Relaxed structures: amorphous Si68B26P6 oxide

A learned potential made each cell by melting and quenching, and DFT then relaxed it at 0 K.

A cell of the glass, with its volume free (B8O63P2Si23), relaxed in r2SCAN+rVV10:
96
Lattice="11.5901 0 0 0 11.5901 0 0 0 11.5901" pbc="T T T"
O 9.268 0.871 0.093
O 8.928 9.82 0.108
B 0.946 11.153 0.136
O 5.471 11.262 0.09
Si 5.241 9.724 0.545
O 6.905 1.869 0.625
O 6.622 8.888 0.607
O 1.096 0.796 0.729
Si 5.428 1.197 0.688
Si 8.038 9.224 1.275
O 2.238 8.284 1.424
O 8.733 7.972 1.974
O 4.66 9.652 2.034
Si 1.12 0.875 2.336
O 5.083 1.034 2.266
O 7.847 10.391 2.455
B 2.195 7.815 2.702
O 0.331 11.133 2.848
O 2.622 0.735 2.867
O 0.471 2.241 2.891
O 1.305 6.811 2.978
O 10.213 6.203 3.136
Si 8.961 7.208 3.382
B 8.626 10.893 3.377
Si 4.09 0.616 3.474
Si 4.403 9.272 3.57
O 3.069 8.326 3.651
Si 0.119 6.105 3.816
O 7.524 6.612 3.838
O 0.433 4.559 4.04
B 0.275 10.692 4.139
O 5.676 8.521 4.246
O 4.262 10.759 4.207
O 9.369 11.363 4.225
Si 0.621 3.009 4.312
O 0.092 9.363 4.347
O 9.37 8.235 4.586
O 4.332 1.671 4.682
O 5.117 6.048 4.731
Si 6.305 7.125 4.79
O 2.098 2.626 4.868
O 4.018 4.069 4.879
O 11.568 6.909 5.214
O 0.609 11.511 5.181
Si 10.842 8.352 5.273
O 11.198 2.366 5.416
P 3.515 2.721 5.491
B 4.57 5.124 5.557
Si 0.075 1.024 6.215
O 6.827 7.234 6.326
O 7.644 4.741 6.839
O 1.514 4.784 6.824
O 10.768 8.755 6.818
O 3.664 2.581 6.927
O 4.566 5.2 6.901
O 10.53 0.416 7.209
O 1.317 1.381 7.207
Si 7.33 6.219 7.478
O 6.963 2.652 7.713
B 7.794 3.729 7.765
O 10.903 5.457 7.898
O 1.511 7.881 7.939
P 0.727 4.806 8.051
O 8.656 6.831 8.155
Si 0.075 8.625 8.155
Si 4.718 5.395 8.489
O 0.346 10.139 8.616
Si 1.284 1.977 8.709
O 0.469 3.412 8.703
O 6.244 5.948 8.671
Si 10.974 11.446 8.668
B 6.642 1.893 8.82
O 8.689 3.909 8.788
Si 9.988 6.379 8.928
O 3.729 6.61 8.909
O 5.33 1.609 9.059
Si 2.197 7.009 9.132
O 10.823 7.733 9.241
O 1.365 5.595 9.257
O 4.461 4.088 9.429
O 0.25 0.982 9.483
O 2.677 2.089 9.48
O 9.659 11.062 9.511
O 7.613 1.506 9.704
Si 4.204 2.507 9.803
B 9.034 4.251 10.072
O 9.667 5.467 10.246
O 1.965 7.831 10.487
O 8.777 3.426 11.126
Si 9.787 11.033 11.125
Si 8.14 1.923 11.179
O 4.167 8.955 11.214
O 4.431 2.156 11.403
O 2.037 10.381 11.458
O 11.299 10.652 11.5
Si 2.578 8.86 11.558

A cell of the glass, with its volume free (B10O66P2Si23), relaxed in r2SCAN+rVV10:
101
Lattice="10.9912 0 0 0 10.9912 0 0 0 10.9912" pbc="T T T"
O 7.793 10.359 0.005
Si 0.246 1.233 0.392
O 7.993 5.607 0.398
Si 6.944 6.832 0.53
O 5.461 6.188 0.611
Si 4.025 6.842 0.977
B 6.903 10.732 0.962
B 0.055 6.209 1.102
O 5.818 9.913 1.159
O 1.602 1.144 1.284
O 9.932 1.265 1.342
Si 3.155 1.627 1.33
O 10.338 5.086 1.454
O 7.183 0.905 1.614
O 8.333 3.292 1.623
Si 8.751 4.834 1.616
O 3.519 3.171 1.675
O 3.086 5.79 1.782
O 10.981 7.403 1.779
O 4.319 8.177 1.818
O 7.249 7.634 1.932
Si 8.536 1.73 2.008
B 5.117 9.238 2.116
O 3.913 0.759 2.427
Si 3.126 4.412 2.615
O 8.289 5.54 3.012
O 0.018 9.821 2.995
Si 10.771 8.209 3.169
O 1.709 3.947 3.265
Si 7.937 7.098 3.316
O 5.05 9.682 3.416
O 8.599 1.58 3.619
O 9.245 7.977 3.652
Si 3.898 10.769 3.71
O 2.408 10.169 3.845
O 0.901 1.38 3.864
O 4.132 4.69 3.871
Si 0.898 10.748 4.02
O 0.819 7.595 4.242
Si 1.189 2.891 4.389
B 7.735 2.181 4.503
O 6.909 7.226 4.551
O 10.766 3.547 4.786
O 6.581 1.602 4.896
O 8.037 3.465 4.904
O 3.251 6.693 4.896
B 3.697 5.399 4.989
O 4.218 0.533 5.064
Si 9.422 4.06 5.463
Si 1.817 7.235 5.457
O 0.358 10.41 5.508
O 2.344 2.773 5.552
O 9.32 5.66 5.657
Si 5.373 1.272 5.899
B 3.525 3.319 6.034
Si 6.975 7.43 6.146
O 3.628 4.695 6.155
O 1.185 5.95 6.245
O 8.133 10.458 6.245
O 4.618 2.603 6.426
O 1.966 8.542 6.409
O 6.213 8.805 6.574
B 9.349 6.5 6.76
O 8.468 7.536 6.781
Si 1.139 9.887 6.816
O 6.311 6.136 6.856
O 9.516 3.441 6.965
P 6.966 10.131 7.046
O 5.805 0.193 7.056
O 2.136 0.075 7.343
O 7.533 2.083 7.797
Si 0.725 5.77 7.787
O 10.19 6.337 7.814
B 1.795 1.252 7.934
B 6.481 5.327 7.931
O 0.498 1.712 8.033
P 8.394 3.221 8.037
O 0.114 9.606 8.016
O 7.671 4.619 8.118
O 0.737 4.284 8.407
O 2.804 2.005 8.47
O 1.706 6.71 8.629
O 7.214 9.841 8.557
O 5.492 5.302 8.864
Si 0.042 2.96 9.002
O 5.322 2.887 9.159
O 9.386 3.124 9.253
B 4.875 4.203 9.336
Si 3.796 2.473 9.622
Si 10.91 9.565 9.614
O 9.46 8.878 9.796
O 3.602 4.122 9.905
Si 7.892 9.206 9.882
Si 1.715 7.197 10.156
O 0.05 0.013 10.34
O 7.102 7.842 10.27
O 1.072 8.665 10.284
O 0.499 2.592 10.512
O 3.238 7.26 10.639
O 3.751 1.42 10.83
O 0.825 6.119 10.981

A cell of the glass, with its volume free (B8O63P2Si23), relaxed in r2SCAN+rVV10:
96
Lattice="11.0917 0 0 0 11.0917 0 0 0 11.0917" pbc="T T T"
O 6.623 8.198 0.043
O 9.136 5.658 0.124
P 2.909 10.037 0.108
O 2.74 4.355 0.201
O 0.154 4.506 0.175
O 6.4 1.612 0.424
O 5.296 4.015 0.437
O 3.521 8.632 0.509
O 0.102 8.457 0.89
O 10.779 0.195 1.068
Si 1.469 4.828 1.057
O 7.521 10.387 1.193
Si 5.72 2.748 1.352
O 1.668 6.411 1.354
Si 7.247 8.809 1.397
O 2.223 10.501 1.448
Si 8.948 6.385 1.575
O 8.597 7.963 1.567
Si 0.968 0.298 2.034
Si 0.514 7.336 1.982
O 1.383 1.841 2.15
O 4.447 2.077 2.12
O 7.744 5.664 2.343
O 10.367 6.348 2.351
O 1.3 4.138 2.508
O 6.673 3.298 2.558
O 6.272 8.713 2.688
B 0.91 2.894 2.884
O 5.418 0.11 3.049
B 4.441 1.067 3.024
O 0.945 8.178 3.257
Si 7.406 4.484 3.382
O 0.607 10.802 3.484
Si 6.076 9.908 3.771
O 0.061 2.692 3.931
O 3.44 1.035 3.981
O 8.811 3.933 3.951
Si 0.413 9.369 4.18
O 7.536 10.354 4.335
O 6.518 5.165 4.583
O 9.959 9.173 4.579
Si 9.929 3.21 4.854
O 5.113 9.311 4.936
Si 8.615 9.661 5.335
O 1.985 6.761 5.427
O 1.458 9.313 5.432
O 9.28 1.894 5.523
Si 3.704 1.174 5.561
O 4.99 2.11 5.761
O 10.482 4.293 5.942
O 7.825 8.387 5.927
B 4.187 9.572 5.886
P 2.058 8.028 6.135
Si 6.586 5.028 6.2
O 2.379 1.84 6.265
O 3.892 10.837 6.296
O 7.183 3.53 6.415
O 3.501 8.521 6.489
O 9.041 10.622 6.557
Si 8.709 1.089 6.803
B 1.375 1.175 6.787
Si 6.153 2.359 6.871
O 7.069 1.052 6.963
O 5.162 5.013 7.004
O 7.545 6.071 6.965
O 0.457 0.5 7.218
B 11.069 4.404 7.164
Si 8.033 7.57 7.297
O 1.243 8.038 7.473
O 9.62 7.589 7.607
O 0.242 5.604 7.744
O 0.283 3.284 7.913
O 9.187 1.822 8.141
B 4.92 4.233 8.13
Si 0.004 7.146 8.057
O 5.386 2.929 8.195
O 7.186 8.248 8.498
Si 10.323 2.618 8.956
O 4.237 4.755 9.168
O 0.148 7.481 9.632
O 4.745 8.333 9.56
Si 6.285 8.868 9.687
O 9.577 3.84 9.758
O 11.042 1.557 9.947
O 6.569 10.472 9.85
O 10.285 9.976 9.987
O 1.727 9.619 10.249
Si 0.277 8.863 10.446
O 8.669 0.858 10.631
O 3.83 11.014 10.649
Si 10.196 0.37 10.663
B 4.214 7.782 10.722
B 9.994 4.682 10.755
Si 4.167 4.894 10.773
Si 7.211 0.306 11.047
O 4.31 6.48 11.077

A cell of the glass, with its volume free (B10O68P2Si24), relaxed in r2SCAN+rVV10:
104
Lattice="11.1941 0 0 0 11.1941 0 0 0 11.1941" pbc="T T T"
O 6.655 2.43 0.041
O 8.733 0.248 0.159
O 0.232 9.344 0.183
O 9.653 5.191 0.467
O 6.198 10.718 0.617
Si 5.758 3.597 0.75
Si 7.767 10.264 0.664
Si 9.903 1.116 0.822
Si 4.033 8.046 0.812
O 9.4 2.657 0.858
O 2.519 8.536 0.941
O 4.029 6.434 1.187
O 4.44 2.901 1.334
Si 1.242 9.359 1.441
B 3.126 3.06 1.587
O 2.314 1.961 1.747
O 2.602 4.36 1.652
O 3.941 0.205 1.791
B 2.643 0.609 1.792
O 6.483 4.42 1.906
B 9.607 5.315 1.85
O 4.888 8.864 1.92
Si 5.225 10.455 1.912
O 1.64 10.876 1.852
O 10.232 0.593 2.309
P 3.328 5.588 2.338
O 8.042 10.003 2.255
O 8.519 5.793 2.504
O 10.693 4.895 2.586
O 0.602 8.561 2.722
O 2.157 6.506 2.752
Si 7.142 5.213 3.148
B 7.43 10.841 3.185
O 6.059 10.858 3.254
O 4.202 5.16 3.424
O 9.634 2.748 3.627
Si 9.638 1.15 3.704
Si 1.482 7.623 3.722
O 8.146 0.54 3.922
Si 10.58 4.017 3.948
O 6.494 6.526 3.891
O 7.41 4.12 4.347
O 0.88 3.549 4.365
O 2.573 8.6 4.447
O 0.719 6.755 4.846
O 10.577 0.795 4.946
O 9.805 4.779 5.166
O 3.251 11.042 5.276
Si 6.539 6.922 5.465
Si 2.341 9.719 5.612
O 3.025 2.579 5.696
Si 8.274 4.51 5.679
O 7.246 8.378 5.73
O 0.749 9.983 5.689
Si 1.669 3.526 5.781
B 1.148 6.273 6.07
O 9.325 10.009 6.064
Si 10.67 10.882 6.105
O 1.838 5.09 6.204
O 7.486 5.83 6.23
O 5.079 6.901 6.203
Si 3.405 1.104 6.323
Si 8.462 8.821 6.715
O 0.728 2.832 6.91
O 8.318 3.481 6.967
O 9.44 7.543 6.955
O 4.812 1.027 7.147
O 2.701 9.098 7.069
O 0.927 7.081 7.161
O 2.279 0.748 7.418
O 10.901 0.471 7.518
Si 0.919 1.508 7.824
Si 4.736 6.979 7.789
O 9.666 5.399 7.938
Si 1.983 7.967 8.003
B 9.457 6.737 8.061
O 7.971 9.291 8.201
O 3.202 6.939 8.292
O 5.384 8.351 8.335
Si 8.725 4.166 8.399
O 5.381 5.659 8.491
Si 5.183 0.658 8.689
O 6.745 0.998 9.191
O 7.369 4.543 9.218
O 4.699 10.409 9.2
O 1.241 1.937 9.322
O 9.186 7.214 9.31
O 1.325 8.613 9.334
B 4.895 9.073 9.386
O 10.3 9.494 9.357
O 9.547 3.363 9.526
Si 8.832 8.796 9.491
O 4.74 1.785 9.832
P 6.251 5.478 9.77
B 0.247 9.149 10.02
B 6.114 1.784 10.168
O 6.698 6.685 10.444
B 0.609 2.143 10.488
O 4.511 8.43 10.528
O 5.369 4.559 10.673
O 8.069 9.027 10.885
O 0.446 3.425 10.966
Si 10.045 3.75 11.044
O 0.034 1.056 11.086

A cell of the glass, with its volume free (B8O63P2Si23), relaxed in r2SCAN+rVV10:
96
Lattice="11.1442 0 0 0 11.1442 0 0 0 11.1442" pbc="T T T"
O 6.077 7.151 0.043
O 2.759 3.759 0.719
O 5.057 2.569 0.926
O 0.617 6.912 0.883
O 8.418 3.136 0.99
B 6.119 8.185 0.951
O 7.89 5.626 1.19
O 2.343 8.762 1.279
Si 3.645 9.711 1.288
O 5 8.848 1.356
O 7.339 8.527 1.473
Si 3.748 3.038 1.791
P 8.173 4.258 1.883
Si 1.674 7.47 1.964
O 2.868 6.436 2.299
O 2.952 1.847 2.525
O 3.451 10.695 2.565
B 2.542 0.567 2.745
O 6.917 4.076 2.848
O 4.037 4.153 2.931
O 9.371 4.587 2.869
Si 7.877 8.843 2.954
O 1.244 0.321 3.136
O 9.396 8.296 3.079
O 0.851 7.752 3.32
O 7.85 10.424 3.275
Si 2.99 5.288 3.425
O 1.494 4.689 3.634
O 9.838 0.854 3.985
O 7.328 1.726 3.954
O 6.897 8.105 4.014
Si 10.674 8.256 4.076
B 9.479 4.273 4.222
Si 0.135 0.155 4.303
Si 8.285 0.464 4.269
Si 7.069 3.275 4.267
O 10.971 9.747 4.63
B 0.858 4.107 4.674
O 10.657 4.223 4.849
O 3.463 5.922 4.811
O 8.37 3.951 4.957
O 5.773 3.446 5.228
O 10.332 7.264 5.316
O 0.723 0.854 5.616
O 1.526 3.356 5.602
Si 6.631 8.118 5.61
O 8.042 0.075 5.839
O 5.405 7.166 5.949
O 3.047 8.358 5.905
Si 3.831 6.901 6.01
O 6.329 9.599 6.186
O 7.922 7.542 6.353
Si 0.941 2.153 6.532
B 7.028 10.686 6.614
Si 9.458 7.298 6.686
P 5.623 3.238 6.783
O 3.525 10.803 6.789
O 4.623 2.027 6.882
Si 2.782 9.415 7.129
O 6.991 2.59 7.197
O 10.736 2.519 7.325
O 3.417 6.188 7.416
O 5.301 4.433 7.528
O 9.569 5.926 7.524
O 1.215 9.8 7.507
Si 3.535 1.059 7.611
O 2.103 1.78 7.585
O 9.963 8.565 7.592
O 1.092 7.247 7.714
O 6.672 0.095 7.823
Si 0.315 8.617 8.181
Si 7.171 1.516 8.443
Si 2.561 7.056 8.447
O 3.247 8.565 8.469
O 8.732 1.385 8.73
Si 9.99 2.393 8.76
O 3.857 0.667 9.133
O 9.396 3.839 9.141
Si 9.427 5.44 9.062
O 6.301 2.057 9.697
O 8.078 6.076 9.715
O 11.013 1.683 9.792
O 3.983 3.376 9.848
O 0.344 8.472 9.813
O 1.607 3.262 9.896
O 10.694 5.935 9.912
O 2.178 6.52 9.926
B 1.159 1.98 10.066
B 3.154 0.372 10.271
Si 0.656 6.966 10.43
B 2.805 3.527 10.515
O 1.978 0.992 10.597
Si 5.44 3.129 10.564
O 6.155 4.559 10.678
Si 7.039 5.869 10.928
O 3.702 10.592 11.09

A cell of the glass, with its volume free (B10O68P2Si24), relaxed in r2SCAN+rVV10:
104
Lattice="11.2832 0 0 0 11.2832 0 0 0 11.2832" pbc="T T T"
O 0.195 5.701 0.007
O 1.485 10.586 0.12
O 1.831 2.548 0.42
O 10.067 1.727 0.757
B 0.484 10.132 0.892
Si 9.238 3.121 1.022
O 10.571 10.673 1.126
B 9.803 0.511 1.338
B 1.468 1.94 1.512
Si 11.259 5.348 1.541
O 7.728 6.947 1.471
O 0.714 8.857 1.504
Si 5.777 10.489 1.548
O 10.245 4.15 1.828
O 6.919 9.4 1.873
O 7.951 2.761 1.957
O 6.174 0.682 2.09
O 8.735 0.325 2.152
O 10.675 6.791 2.182
O 4.401 9.923 2.199
O 1.428 5.147 2.26
O 1.142 1.368 2.541
Si 7.215 8 2.593
Si 7.552 1.33 2.656
P 0.292 7.946 2.655
B 2.219 6.105 2.813
O 3.538 6.006 3.011
O 1.587 7.327 3.191
O 5.911 7.296 3.209
O 8.323 8.375 3.721
O 10.899 8.694 3.775
Si 4.145 9.765 3.792
Si 4.546 6.902 3.962
O 2.974 10.796 4.11
O 7.446 1.422 4.251
O 3.76 8.272 4.294
Si 9.466 9.161 4.514
O 5.555 10.114 4.5
O 9.586 10.774 4.514
O 4.235 3.722 5.144
O 0.712 0.092 5.213
O 4.91 5.996 5.229
Si 2.286 0.082 5.446
B 5.198 4.664 5.391
O 10.138 1.984 5.495
Si 10.467 0.406 5.565
B 6.301 9.751 5.596
Si 6.889 1.055 5.742
O 5.3 1.337 5.768
O 2.748 1.582 5.77
O 6.442 4.272 5.782
O 9.1 4.215 5.987
O 9.446 8.665 6.049
Si 4.118 2.377 6.057
O 6.253 8.464 6.055
O 7.106 10.728 6.094
P 10.203 3.207 6.547
O 0.257 3.794 6.623
O 2.738 10.302 6.622
Si 7.698 4.688 6.734
O 7.658 1.868 6.835
O 0.542 8.882 6.844
O 7.678 6.313 6.858
O 10.198 11.012 7.025
Si 10.351 9.399 7.207
Si 6.768 7.564 7.311
O 2.692 7.7 7.538
Si 1.988 9.159 7.493
O 4.108 2.847 7.604
O 9.646 2.639 7.864
O 3.273 5.063 7.855
B 8.149 2.5 8.048
O 7.628 3.895 8.141
O 5.546 6.971 8.206
B 3.42 3.776 8.31
O 7.493 8.605 8.3
Si 2.611 6.394 8.515
O 9.984 9.037 8.727
O 6.055 0.198 8.904
O 1.069 6.089 8.901
O 1.717 9.796 8.965
B 7.38 0.479 9.249
O 7.88 1.716 9.204
O 4.655 9.188 9.248
O 9.774 5.407 9.333
Si 8.513 9.195 9.388
O 1.282 1.158 9.52
O 2.902 3.39 9.526
Si 4.913 7.615 9.558
Si 0.038 5.188 9.743
O 8.174 10.726 9.724
O 0.345 3.607 9.782
O 3.509 6.833 9.817
Si 4.992 10.671 9.802
O 3.572 0.143 9.944
Si 2.007 11.046 9.931
Si 1.588 2.649 10.07
B 8.742 4.933 10.128
O 7.674 5.747 10.367
O 8.454 8.29 10.717
O 8.898 3.818 10.911
O 5.88 7.499 10.857
Si 7.43 7.113 11.165
O 5.639 10.559 11.256
